Relaxed structures from a DFT study of N on S's site in ZnS (F-43m)

They can include metastable forms and reference structures, such as a clean host or a free molecule. Learned potentials proposed many of the starting structures, and made any amorphous part.

A periodic cell (NS127Zn128, charge -1), relaxed in r2SCAN:
256
Lattice="-10.7803 10.7803 10.7803 10.7803 -10.7803 10.7803 10.7803 10.7803 -10.7803" pbc="T T T"
Zn 8.09 10.769 -8.09
S 6.742 9.424 -6.742
S 12.123 9.426 -6.742
S 6.732 14.825 -6.732
Zn 16.161 5.39 -5.392
Zn 8.101 8.041 -5.434
Zn 13.472 8.083 -5.392
Zn 5.395 10.77 -5.396
Zn 10.78 10.772 -5.392
Zn 8.083 13.473 -5.39
Zn 5.378 16.17 -5.378
S 6.742 6.733 -4.051
S 9.426 9.416 -4.059
S 12.123 6.733 -4.049
S 4.042 9.432 -4.043
S 6.734 12.127 -4.043
S 4.025 14.829 -4.025
Zn 2.706 5.389 -2.707
Zn 8.09 5.385 -2.706
Zn 13.473 5.39 -2.703
Zn 5.395 8.079 -2.705
Zn 10.78 8.083 -2.703
Zn 2.692 10.783 -2.692
Zn 8.085 10.768 -2.707
Zn 5.381 13.475 -2.693
Zn 2.65 16.154 -2.65
S 1.352 4.045 -1.353
S 17.512 4.04 -1.353
S 9.43 12.122 -1.353
S 9.433 1.347 -1.348
S 6.737 4.043 -1.348
S 12.127 4.042 -1.348
S 4.042 6.741 -1.348
S 9.431 6.738 -1.348
S 1.342 9.439 -1.343
S 6.734 9.432 -1.348
S 4.035 12.132 -1.343
S 1.296 14.838 -1.296
S 4.033 17.513 -1.342
S 1.342 20.204 -1.342
Zn 10.781 0 -0.002
Zn 2.694 2.693 -0.001
Zn 8.082 2.693 -0.001
Zn 13.475 2.693 -0.002
Zn 18.863 2.694 -0.002
Zn 0.002 5.392 -0.002
Zn 5.39 5.392 -0.002
Zn 10.782 5.392 -0.001
Zn 2.692 8.094 0
Zn 8.083 8.085 -0.002
Zn -0.001 10.815 0.001
Zn 5.381 10.782 0
Zn 2.66 13.476 0.001
Zn 8.083 13.473 -0.002
Zn 5.378 16.165 0.006
Zn 2.65 18.821 0.017
Zn -0.006 21.549 0.006
Zn -0.222 15.949 0.222
S 9.432 -1.348 1.348
S 1.347 1.347 1.347
S 6.732 1.342 1.345
S 17.517 1.347 1.348
S -1.348 4.043 1.348
S 4.042 4.043 1.348
S 9.432 4.043 1.348
S 14.822 4.043 1.348
S 1.347 6.739 1.348
S 12.133 6.743 1.345
S -1.348 9.442 1.348
S 9.432 9.433 1.348
S 6.736 12.128 1.348
N -1.348 14.823 1.348
S 4.033 14.823 1.348
S 1.296 17.467 1.333
S -1.348 20.204 1.348
S 12.133 1.342 1.35
S 6.732 6.743 1.35
S 4.025 9.45 1.354
S 1.296 12.179 1.363
Zn -0.222 13.697 2.474
Zn -2.474 15.949 2.474
Zn 5.381 -2.697 2.696
Zn 10.782 -2.695 2.697
Zn 2.692 -0.008 2.696
Zn 8.083 0 2.697
Zn 13.487 -0.012 2.695
Zn 0.002 2.694 2.698
Zn 5.39 2.693 2.697
Zn 10.782 2.693 2.697
Zn 16.17 2.693 2.697
Zn -2.698 5.392 2.698
Zn 2.694 5.392 2.697
Zn 8.082 5.392 2.697
Zn 13.475 5.392 2.697
Zn -0.006 8.096 2.69
Zn 5.378 8.097 2.695
Zn 10.781 8.085 2.697
Zn -2.695 10.815 2.695
Zn 2.65 10.825 2.679
Zn 8.083 10.78 2.697
Zn 5.378 13.481 2.69
Zn 2.66 16.17 2.695
Zn -0.001 18.831 2.695
S 9.43 -4.037 4.048
S 6.734 -1.347 4.044
S 12.128 -1.348 4.046
S -1.349 1.347 4.043
S 4.042 1.344 4.044
S 9.431 1.347 4.044
S 14.823 1.347 4.046
S 1.352 4.04 4.048
S 6.737 4.042 4.044
S 12.127 4.043 4.044
S -1.347 6.739 4.043
S 4.042 6.739 4.046
S 9.433 6.738 4.044
S -4.039 9.439 4.038
S 1.342 9.441 4.038
S 6.736 9.433 4.046
S 4.033 12.133 4.038
S 9.435 12.122 4.048
S -1.333 12.179 3.992
S -3.992 14.838 3.992
S 1.296 14.808 3.992
S -1.363 17.467 3.992
S 4.035 17.513 4.038
Zn -0.017 10.825 5.346
Zn 2.65 13.492 5.346
Zn -5.346 16.154 5.346
Zn 10.782 -5.389 5.39
Zn 8.085 -2.683 5.402
Zn 13.485 -2.701 5.385
Zn 5.395 0.006 5.4
Zn 10.78 0.002 5.399
Zn 2.706 2.696 5.402
Zn 8.09 2.7 5.402
Zn 13.473 2.695 5.399
Zn 0.001 5.392 5.39
Zn 5.392 5.39 5.399
Zn 10.774 5.385 5.402
Zn -2.696 8.094 5.388
Zn 2.689 8.095 5.385
Zn 8.084 8.083 5.399
Zn 13.469 8.079 5.4
Zn -5.388 10.783 5.388
Zn 5.379 10.786 5.385
Zn 10.779 10.768 5.402
Zn -2.695 13.476 5.356
Zn 8.083 13.474 5.39
Zn -0.001 16.17 5.356
S 9.432 -6.738 6.738
S 6.734 -4.042 6.738
S 12.128 -4.039 6.738
S 4.042 -1.347 6.738
S 1.348 1.344 6.738
S 6.742 1.352 6.747
S 12.123 1.352 6.745
S -1.348 4.043 6.738
S 9.432 4.043 6.747
S -4.044 6.741 6.738
S 1.35 6.739 6.738
S 6.742 6.733 6.745
S 12.122 6.733 6.747
S -6.739 9.432 6.738
S -1.342 9.45 6.721
S 4.042 9.433 6.738
S -4.039 12.132 6.731
S 1.342 12.133 6.729
S 6.736 12.125 6.738
S -6.721 14.829 6.721
S -1.348 14.823 6.729
S 4.025 14.816 6.721
S 9.426 -1.33 6.755
S 4.059 4.036 6.755
S 9.439 9.416 6.755
Zn 10.781 -8.087 8.085
Zn 8.083 -5.388 8.085
Zn 5.395 -2.685 8.091
Zn 10.78 -2.687 8.088
Zn 2.705 0.006 8.091
Zn 8.101 0.044 8.13
Zn 0.001 2.693 8.085
Zn 5.434 2.711 8.13
Zn 10.779 2.695 8.12
Zn -2.698 5.392 8.085
Zn 2.703 5.39 8.088
Zn 8.085 5.39 8.12
Zn 10.763 8.041 8.13
Zn -5.401 8.079 8.091
Zn -0.001 8.097 8.074
Zn 5.392 8.083 8.088
Zn -8.092 10.77 8.091
Zn -2.696 10.782 8.077
Zn 2.689 10.786 8.075
Zn 8.084 10.772 8.088
Zn -5.389 13.475 8.077
Zn -0.006 13.481 8.074
Zn 5.378 13.476 8.074
S 9.433 -9.434 9.433
S 4.042 -4.042 9.43
S 9.431 -4.042 9.433
S 1.348 -1.347 9.43
S 6.742 -1.339 9.438
S 4.051 1.352 9.438
S -4.044 4.043 9.433
S 1.348 4.042 9.433
S -1.346 6.743 9.427
S 4.049 6.733 9.437
S -4.044 9.432 9.43
S 1.35 9.433 9.432
S 6.742 9.426 9.437
S -6.739 12.127 9.43
S 4.042 12.125 9.432
S 9.417 1.398 9.484
S 6.788 4.028 9.484
S 9.447 6.687 9.484
Zn 5.39 -5.388 10.779
Zn 2.706 -2.683 10.781
Zn 8.09 -2.684 10.786
Zn 0.001 0 10.779
Zn 5.434 0.044 10.797
Zn 2.706 2.7 10.786
Zn 0.001 5.392 10.778
Zn 5.424 5.39 10.781
Zn -2.698 8.085 10.779
Zn 2.703 8.083 10.78
Zn 8.085 8.051 10.781
Zn -5.403 10.768 10.781
Zn 5.392 10.772 10.78
Zn 8.306 2.917 11.002
S 6.737 -4.042 12.127
S 4.059 -1.33 12.122
S 1.348 1.347 12.127
S 6.788 1.398 12.113
S -1.348 4.043 12.128
S 4.051 4.043 12.128
S -4.044 6.738 12.127
S 1.348 6.738 12.129
S 6.788 6.687 12.143
S -6.755 9.416 12.122
S 4.059 9.416 12.135
Zn 5.392 -2.687 13.476
Zn 2.703 0.002 13.476
Zn 0.001 2.693 13.478
Zn 5.424 2.695 13.475
Zn -2.697 5.392 13.478
Zn 2.706 5.385 13.47
Zn 5.434 8.041 13.459
S 4.042 -4.039 14.824
S 1.35 -1.348 14.824
S 4.049 1.352 14.819
S -4.044 4.042 14.823
S 1.348 4.043 14.823
S 4.051 6.733 14.818
Zn 2.703 2.695 16.168
S 1.35 1.347 17.519
